Relaxed structures from a DFT study of one W atom on free-standing monolayer 1H-MoTe2 with O in place of one Te of the upper face

They can include metastable forms and reference structures, such as a clean host or a free molecule. Learned potentials proposed many of the starting structures, and made any amorphous part.

A slab (Mo21OTe41), relaxed in r2SCAN+rVV10:
63
Lattice="15.928 3.0653 0 -10.6187 12.2614 0 0 0 18" pbc="T T F"
Te -10.433 12.094 6.797
Te -1.886 3.302 7.124
Te -6.892 12.155 7.111
Te -0.016 6.283 7.226
Te 1.615 2.953 7.277
Te 5.257 3.056 7.309
Te 3.47 6.115 7.335
Te -3.566 6.193 7.315
Te -5.268 9.151 7.297
Te -1.759 9.258 7.341
Te 7.101 12.177 7.292
Te 8.864 3.076 7.394
Te 7.021 6.117 7.38
Te 10.559 6.081 7.376
Te 5.257 9.191 7.357
Te 8.829 9.152 7.352
Te 1.774 9.259 7.398
Te -3.492 12.284 7.369
Te 0.047 12.357 7.419
Te 3.522 12.357 7.402
Te 12.707 3.293 7.787
Mo -0.476 1.629 8.731
Mo 1.891 0.656 8.866
Mo -0.179 4.305 9.011
Mo -7.04 10.205 9.046
Mo 5.421 13.43 9.011
Mo 3.44 4.025 9.075
Mo 1.714 7.147 9.139
Mo -5.327 7.151 9.133
Mo -1.764 7.189 9.118
Mo 12.286 7.216 9.102
Mo -3.558 10.211 9.133
Mo 7.054 10.178 9.135
Mo -5.38 13.26 9.085
Mo 7.002 4.049 9.15
Mo 5.225 7.141 9.152
Mo 8.807 7.136 9.173
Mo -0.026 10.263 9.174
Mo 3.569 10.28 9.179
Mo -1.767 13.32 9.202
Mo 10.535 4.1 9.274
Mo 1.767 13.315 9.295
O -10.426 12.203 9.812
Te 1.515 2.827 10.638
Te -1.874 2.833 10.723
Te 5.174 3.022 10.901
Te 3.445 6.044 10.911
Te 7.002 6.105 10.939
Te -3.538 6.151 10.926
Te -5.339 9.193 10.915
Te -1.798 9.212 10.944
Te 1.769 9.223 10.935
Te 8.824 9.201 10.947
Te -7.139 12.194 10.898
Te -3.604 12.268 10.917
Te 7.075 12.314 10.855
Te 3.68 12.415 10.943
Te 8.74 3.07 11.025
Te -0.053 6.144 10.962
Te 10.584 6.169 10.988
Te 5.289 9.187 10.961
Te -0.034 12.265 11.03
Te 12.193 3.025 11.203
